Relaxed surfaces of LaN4Y3 (P4/nmm)

Miller indices refer to the conventional cell with roughly a = 3.5 Å, c = 20.3 Å. A slab's termination, or an adsorbate's site, needn't be the most stable one. Unless it was free, the lattice is the bulk crystal's, which may come from another functional.

A (001) slab (2 La, 8 N and 6 Y atoms), relaxed in r2SCAN:
16
Lattice="3.5252 0 0 0 3.5252 0 0 0 32.8984" pbc="T T F"
La 2.644 2.644 7.832
N 0.881 0.881 8.071
Y 0.881 0.881 10.393
N 2.644 2.644 10.368
N 0.881 0.881 12.82
Y 2.644 2.644 12.813
Y 0.881 0.881 15.237
N 2.644 2.644 15.234
N 0.881 0.881 17.664
Y 2.644 2.644 17.662
Y 0.881 0.881 20.086
N 2.644 2.644 20.078
N 0.881 0.881 22.53
Y 2.644 2.644 22.506
N 2.644 2.644 24.828
La 0.881 0.881 25.067

A (110) slab (10 La, 40 N and 30 Y atoms), relaxed in r2SCAN:
80
Lattice="4.9854 0 0 0 20.2734 0 0 0 25.6108" pbc="T T F"
La 0 1.75 7.542
La 2.493 18.523 7.542
N 2.493 1.818 7.789
N 0 18.455 7.789
N 0 4.109 7.953
Y 2.493 4.165 7.976
Y 0 6.54 8.008
N 2.493 6.534 8.041
Y 2.493 8.932 8.019
Y 0 11.341 8.019
N 0 13.739 8.041
Y 2.493 13.734 8.008
Y 0 16.108 7.976
N 2.493 16.164 7.953
N 0 8.925 8.054
N 2.493 11.348 8.054
La 2.493 1.369 10.129
N 0 1.578 10.113
N 2.493 18.695 10.113
La 0 18.905 10.129
Y 0 3.987 10.328
N 2.493 4.045 10.307
N 0 16.229 10.307
Y 2.493 16.286 10.328
N 0 6.467 10.353
Y 2.493 6.464 10.394
Y 0 8.915 10.394
N 2.493 8.922 10.367
N 0 11.352 10.367
Y 2.493 11.359 10.394
Y 0 13.809 10.394
N 2.493 13.806 10.353
La 0 1.411 12.805
N 2.493 1.563 12.805
Y 2.493 3.943 12.805
N 0 3.967 12.805
Y 0 6.433 12.805
N 2.493 6.457 12.805
N 0 8.904 12.805
Y 2.493 8.906 12.805
Y 0 11.368 12.805
N 2.493 11.369 12.805
N 0 13.817 12.805
Y 2.493 13.841 12.805
Y 0 16.33 12.805
N 2.493 16.307 12.805
N 0 18.71 12.805
La 2.493 18.862 12.805
Y 2.493 6.464 15.217
Y 0 8.915 15.217
N 2.493 8.922 15.243
N 0 11.352 15.243
Y 2.493 11.359 15.217
Y 0 13.809 15.217
Y 0 3.987 15.283
N 2.493 4.045 15.304
N 0 6.467 15.258
N 2.493 13.806 15.258
N 0 16.229 15.304
Y 2.493 16.286 15.283
La 2.493 1.369 15.481
N 0 1.578 15.498
N 2.493 18.695 15.498
La 0 18.905 15.481
Y 2.493 4.165 17.635
Y 0 6.54 17.603
N 2.493 6.534 17.57
N 0 8.925 17.557
Y 2.493 8.932 17.592
Y 0 11.341 17.592
N 2.493 11.348 17.557
N 0 13.739 17.57
Y 2.493 13.734 17.603
Y 0 16.108 17.635
N 0 4.109 17.658
N 2.493 16.164 17.658
N 2.493 1.818 17.822
N 0 18.455 17.822
La 0 1.75 18.069
La 2.493 18.523 18.069

A (111) slab (10 La, 40 N and 30 Y atoms), relaxed in r2SCAN with the first 28 atoms held:
80
Lattice="4.9854 0 0 2.4927 20.4261 0 0 0 27.6424" pbc="T T F"
N 2.493 13.213 11.791
Y 4.985 13.215 11.791
Y 2.493 15.615 12.086
N 4.985 15.627 12.088
N 2.493 17.984 12.377
La 4.985 18.169 12.4
La 4.985 0.736 12.768
N 2.493 0.921 12.791
Y 2.493 3.291 13.082
N 4.985 3.279 13.081
N 2.493 5.692 13.377
Y 4.985 5.691 13.377
Y 2.493 8.097 13.673
N 4.985 8.096 13.673
N 2.493 10.504 13.969
Y 4.985 10.504 13.969
Y 2.493 12.91 14.265
N 4.985 12.909 14.265
N 2.493 15.322 14.562
Y 4.985 15.31 14.56
N 4.985 17.68 14.851
La 2.493 17.865 14.874
La 2.493 0.432 15.242
N 4.985 0.617 15.265
N 2.493 2.974 15.555
Y 4.985 2.986 15.556
Y 2.493 5.386 15.851
N 4.985 5.387 15.852
La 4.985 1.751 7.599
N 2.493 1.793 7.879
Y 2.493 4.025 8.334
N 4.985 3.992 8.281
Y 4.985 6.358 8.619
N 2.493 6.378 8.655
Y 2.493 8.71 8.905
N 4.985 8.721 8.943
N 2.493 11.108 9.219
Y 4.985 11.078 9.177
Y 2.493 13.454 9.442
N 4.985 13.483 9.487
Y 4.985 15.841 9.748
N 2.493 15.887 9.736
La 2.493 18.273 9.73
N 4.985 1.205 10.036
N 4.985 18.207 9.959
La 2.493 0.896 10.058
Y 4.985 3.544 10.632
N 2.493 3.638 10.621
N 4.985 6.011 10.939
Y 2.493 5.995 10.98
N 2.493 8.424 11.249
Y 4.985 8.405 11.268
N 4.985 10.814 11.518
Y 2.493 10.808 11.551
N 2.493 7.786 16.125
Y 4.985 7.793 16.092
Y 2.493 10.196 16.375
N 4.985 10.177 16.393
N 2.493 12.589 16.703
Y 4.985 12.606 16.662
N 4.985 14.963 17.022
Y 2.493 15.057 17.01
N 2.493 17.396 17.606
La 4.985 17.705 17.584
N 2.493 0.394 17.683
La 4.985 0.328 17.913
N 4.985 2.714 17.907
Y 2.493 2.76 17.894
N 2.493 5.118 18.155
Y 4.985 5.146 18.2
N 4.985 7.493 18.423
Y 2.493 7.523 18.465
N 2.493 9.88 18.699
Y 4.985 9.891 18.737
Y 2.493 12.243 19.024
N 4.985 12.223 18.988
Y 4.985 14.576 19.309
N 2.493 14.609 19.362
N 4.985 16.807 19.763
La 2.493 16.85 20.043

A (112) slab (10 La, 40 N and 30 Y atoms), relaxed in r2SCAN with the first 36 atoms held:
80
Lattice="4.9854 0 0 0 20.8774 0 0 0 29.4435" pbc="T T F"
Y 0 7.773 12.012
N 2.493 7.773 12.012
N 0 10.129 12.591
Y 2.493 10.128 12.591
N 2.493 0.157 12.706
La 0 20.853 12.661
Y 0 12.482 13.17
N 2.493 12.481 13.169
N 0 2.464 13.273
Y 2.493 2.475 13.276
N 0 14.842 13.75
Y 2.493 14.831 13.747
Y 0 4.823 13.853
N 2.493 4.825 13.854
N 2.493 17.149 14.317
N 0 7.177 14.432
Y 2.493 7.178 14.432
La 0 17.33 14.362
Y 0 9.533 15.011
N 2.493 9.533 15.011
La 2.493 20.258 15.082
N 0 20.439 15.126
N 0 11.886 15.59
Y 2.493 11.887 15.59
Y 0 1.88 15.696
N 2.493 1.868 15.694
Y 0 14.235 16.168
N 2.493 14.247 16.171
N 0 4.229 16.274
Y 2.493 4.228 16.274
N 0 16.554 16.738
La 2.493 16.735 16.782
Y 0 6.583 16.853
N 2.493 6.582 16.853
N 0 8.938 17.432
Y 2.493 8.937 17.432
La 0 1.565 7.696
N 2.493 1.624 7.95
N 0 3.776 8.564
Y 2.493 3.794 8.597
Y 0 6.054 9.168
N 2.493 6.077 9.222
Y 2.493 8.359 9.725
N 0 8.377 9.765
La 2.493 0.624 10.074
N 0 0.91 10.05
Y 0 10.69 10.296
N 2.493 10.71 10.341
Y 0 3.068 10.868
N 2.493 3.096 10.851
N 0 13.026 10.909
Y 2.493 13.014 10.863
N 0 5.449 11.447
N 2.493 15.38 11.449
Y 2.493 5.428 11.49
Y 0 15.337 11.453
La 2.493 17.745 11.758
N 0 17.636 11.951
N 2.493 19.952 17.493
La 0 19.843 17.686
N 0 1.33 17.994
Y 2.493 1.373 17.99
Y 0 11.282 17.954
N 2.493 11.262 17.997
N 2.493 3.684 18.534
Y 0 3.696 18.581
N 0 13.615 18.593
Y 2.493 13.642 18.575
N 0 6 19.103
Y 2.493 6.02 19.148
N 2.493 15.801 19.393
La 0 16.087 19.37
N 2.493 8.334 19.678
Y 0 8.352 19.719
N 0 10.634 20.222
Y 2.493 10.657 20.275
Y 0 12.917 20.847
N 2.493 12.935 20.88
N 0 15.086 21.493
La 2.493 15.145 21.747
